Relaxed structures: R-3c Ba3W2O9(01-12) on F-43m InP(110)

1 cell of Ba3W2O9(01-12) on 3 of InP(110), with [01-1-1] along [1-1-2]; the film is strained by +0.9% and −3.0% in the plane and +2.0% along its normal. The learned potential PET-MAD placed the film on the substrate, for up to three pairs of terminations. DFT then relaxed up to 6 Å on each side of the interface, with the rest of the substrate held and the rest of the film rigid, and the same atoms of each slab alone.

The interface (24 Ba, 33 In, 72 O, 33 P and 16 W atoms), relaxed in r2SCAN+rVV10:
178
Lattice="4.162 5.886 0 -8.3241 5.886 0 0 0 60.48" pbc="T T F"
P -2.083 4.235 7.888
P 2.079 4.235 7.888
P -2.083 10.121 7.888
In -4.165 5.468 8.549
In -0.003 5.468 8.549
In -4.165 11.354 8.549
In -2.078 2.93 10.108
In -6.24 8.816 10.108
In -2.078 8.816 10.108
P 0.002 1.466 10.208
P -4.16 7.352 10.208
P 0.002 7.352 10.208
P -2.08 4.383 12.242
P 2.082 4.383 12.242
P -2.08 10.269 12.242
In -4.16 5.865 12.302
In 0.002 5.865 12.302
In -4.16 11.752 12.302
P 0 1.472 14.348
In -2.081 2.943 14.348
In 2.081 2.943 14.348
P -4.162 7.357 14.348
P 0 7.357 14.348
In -2.081 8.829 14.348
In 0 0 16.429
P -6.243 4.414 16.429
P -2.081 4.415 16.429
P 2.081 4.415 16.429
In -4.162 5.886 16.429
In 0 5.886 16.429
P 0 1.472 18.51
In -2.081 2.943 18.51
In 2.081 2.943 18.51
P -4.162 7.357 18.51
P 0 7.357 18.51
In -2.081 8.829 18.51
In 0 0 20.591
P -6.243 4.414 20.591
P -2.081 4.415 20.591
P 2.081 4.415 20.591
In -4.162 5.886 20.591
In 0 5.886 20.591
P 0 1.472 22.672
In -2.081 2.943 22.672
In 2.081 2.943 22.672
P -4.162 7.357 22.672
P 0 7.357 22.672
In -2.081 8.829 22.672
In -4.189 5.847 24.715
In 0.008 5.873 24.735
In -0.009 0.039 24.787
P -2.081 4.402 24.767
P 2.09 4.413 24.764
P -2.12 10.279 24.754
P -4.257 7.348 26.782
P 0.015 7.375 26.792
In -2.128 8.741 26.794
P 0.025 1.522 26.904
In -2.078 2.982 26.907
In 2.076 3.066 26.946
In -4.307 5.557 28.534
In 0.039 5.742 28.716
In -4.151 11.515 28.723
P -2.092 4.378 29.03
P -2.143 9.978 28.978
P 2.093 4.297 29.175
O -0.269 7.096 30.562
O -4.902 6.311 30.678
O -7.77 6.668 31.11
Ba -3.043 8.003 31.582
Ba -3.727 3.908 31.708
O 0.961 4.833 31.826
W -6.228 6.385 31.946
W -0.001 6.282 32.164
O -6.426 4.592 32.324
O -1.641 5.512 32.425
O -5.706 8.21 32.454
O 1.632 7.378 32.627
O -0.757 7.87 33.31
Ba -0.18 3.05 33.397
Ba 3.193 5.123 33.36
O -4.524 6.146 33.397
O -7.009 6.644 33.873
O 0.419 5.79 34.23
O -2.967 3.587 34.283
O -3.715 8.577 34.251
W -5.275 7.668 34.448
W 0.933 7.695 34.576
O 1.948 3.138 35.001
Ba -5.732 4.216 35.095
Ba -2.221 6.135 35.121
O -1.604 1.283 35.18
O -5.102 6.726 35.978
O -0.127 7.72 36.035
O -0.783 3.861 36.232
O -4.197 10.707 36.222
Ba 0.68 1.449 37.097
O -3.435 4.369 37.089
Ba 1.327 5.401 37.095
O -2.865 8.357 37.094
W -1.826 3.817 37.706
W -3.908 9.708 37.704
O -2.057 2.038 37.969
O -5.493 8.876 37.964
O -6.386 4.929 38.114
O -1.344 5.78 38.109
O -0.116 3.678 38.88
O 3.703 5.387 38.885
Ba -4.045 6.46 38.884
Ba -0.692 8.493 38.889
O -2.514 4.132 39.654
O -3.397 9.169 39.657
O 0.755 6.072 39.804
O -6.841 7.028 39.799
W -7.076 5.248 40.06
W -0.831 5.241 40.063
Ba -1.256 1.735 40.676
Ba 2.26 3.668 40.675
O -5.467 4.693 40.672
O -1.87 6.596 40.672
O -0.55 4.244 41.546
O -3.93 11.072 41.555
O -4.642 7.273 41.752
O 0.296 8.22 41.756
O 1.049 1.882 42.623
Ba -3.16 4.847 42.631
O 1.619 5.869 42.628
Ba -2.513 8.799 42.629
W -5.666 7.215 43.24
W 0.576 7.22 43.238
O -5.897 5.436 43.503
O -1.009 6.388 43.498
O -1.902 2.442 43.648
O -5.185 9.179 43.643
Ba 0.439 3.973 44.418
Ba 3.792 6.005 44.423
O -3.956 7.076 44.415
O -0.137 8.785 44.419
O 1.087 6.681 45.191
O -6.353 7.53 45.189
O -2.357 4.54 45.333
O -3.085 9.471 45.338
W -2.591 2.761 45.594
W -4.671 8.639 45.597
O -0.983 2.205 46.207
O 2.614 4.109 46.206
Ba -5.096 5.133 46.21
Ba -1.58 7.067 46.21
O -3.608 2.699 47.089
O -4.39 7.643 47.08
O -0.158 4.829 47.294
O -7.681 5.74 47.298
Ba 1.36 2.359 48.217
O -2.786 5.314 48.234
Ba 1.967 6.346 48.212
O -2.185 9.309 48.237
W -1.147 4.754 48.799
W -3.261 10.666 48.8
O -1.425 2.97 49.042
O -4.849 9.803 49.038
O -5.765 5.865 49.278
O -0.678 6.68 49.276
O 0.147 0.443 49.932
O 0.565 4.564 49.929
Ba -4.285 3.519 50.02
Ba -3.386 7.294 50.011
O -1.815 4.988 50.785
O -2.82 10.116 50.787
O 1.415 6.952 51.024
O -6.21 7.929 51.023
W -6.462 6.108 51.28
W -0.218 6.106 51.277
Ba -0.627 2.611 51.587
Ba 2.863 4.559 51.582
O -4.825 5.671 51.812
O -1.177 7.503 51.81
O 0.277 4.992 52.602
O -7.676 6.205 52.605

The strained slab of R-3c Ba3W2O9(01-12) alone (24 Ba, 72 O and 16 W atoms), relaxed in r2SCAN+rVV10:
112
Lattice="4.162 5.886 0 -8.3241 5.886 0 0 0 35.84" pbc="T T F"
O -5.105 6.277 6.96
O -0.532 7.458 6.961
O 0.398 0.92 7.738
O 0.907 4.976 7.742
Ba -3.811 3.979 7.987
Ba -3.132 7.912 7.989
W -6.3 6.375 8.296
W -0.041 6.365 8.297
O -1.677 5.536 8.585
O -2.373 10.442 8.584
O 1.546 7.475 8.799
O -5.784 8.242 8.798
Ba -0.164 3.082 9.585
Ba 3.132 5.166 9.591
O -4.573 6.15 9.648
O -0.83 7.919 9.648
O 0.413 5.789 10.315
O -6.997 6.611 10.311
O -3 3.611 10.535
O -3.751 8.555 10.537
W -5.335 7.688 10.784
W 0.874 7.716 10.784
O -1.647 1.276 11.345
O 1.92 3.165 11.345
Ba -5.789 4.225 11.374
Ba -2.241 6.13 11.378
O -5.068 6.734 12.288
O -0.113 7.652 12.291
O -0.808 3.877 12.496
O -4.227 10.713 12.497
Ba 0.66 1.454 13.366
O -3.456 4.374 13.359
Ba 1.306 5.406 13.365
O -2.886 8.362 13.364
W -1.847 3.822 13.975
W -3.929 9.713 13.974
O -2.078 2.042 14.239
O -5.514 8.881 14.233
O -6.407 4.934 14.384
O -1.365 5.785 14.379
O -0.136 3.683 15.15
O 3.682 5.391 15.155
Ba -4.066 6.465 15.153
Ba -0.713 8.498 15.159
O -2.534 4.137 15.924
O -3.418 9.174 15.926
O 0.734 6.077 16.073
O -6.862 7.033 16.068
W -0.852 5.246 16.332
W -7.096 5.253 16.33
Ba -1.276 1.74 16.945
Ba 2.24 3.673 16.945
O -5.488 4.698 16.942
O -1.891 6.601 16.942
O -0.57 4.249 17.815
O -3.951 11.077 17.824
O -4.662 7.278 18.021
O 0.275 8.224 18.026
O 1.028 1.887 18.893
Ba -3.18 4.852 18.9
O 1.598 5.874 18.898
Ba -2.534 8.804 18.899
W -5.687 7.22 19.51
W 0.555 7.225 19.508
O -5.917 5.441 19.773
O -1.03 6.393 19.768
O -1.923 2.447 19.918
O -5.205 9.184 19.913
Ba 0.418 3.978 20.688
Ba 3.771 6.01 20.693
O -3.976 7.081 20.684
O -0.158 8.79 20.689
O 1.066 6.686 21.46
O -6.374 7.535 21.458
O -2.378 4.545 21.602
O -3.106 9.476 21.607
W -2.612 2.765 21.864
W -4.692 8.644 21.866
O -1.003 2.21 22.476
O 2.593 4.114 22.476
Ba -5.116 5.138 22.48
Ba -1.6 7.072 22.479
O -4.41 7.647 23.349
O -3.629 2.704 23.358
O -0.179 4.834 23.564
O -7.702 5.745 23.567
Ba 1.339 2.364 24.486
O -2.807 5.319 24.504
Ba 1.946 6.351 24.481
O -2.206 9.313 24.506
W -1.168 4.758 25.069
W -3.281 10.671 25.07
O -1.445 2.975 25.312
O -4.869 9.808 25.308
O -5.785 5.87 25.548
O -0.699 6.685 25.546
O 0.127 0.447 26.202
O 0.544 4.568 26.199
Ba -4.306 3.524 26.289
Ba -3.407 7.299 26.28
O -1.836 4.993 27.054
O -2.841 10.12 27.056
O 1.394 6.957 27.294
O -6.23 7.934 27.293
W -6.482 6.113 27.549
W -0.239 6.111 27.547
Ba -0.648 2.616 27.856
Ba 2.842 4.564 27.852
O -4.845 5.676 28.081
O -1.197 7.508 28.079
O 0.257 4.997 28.871
O -7.697 6.21 28.875
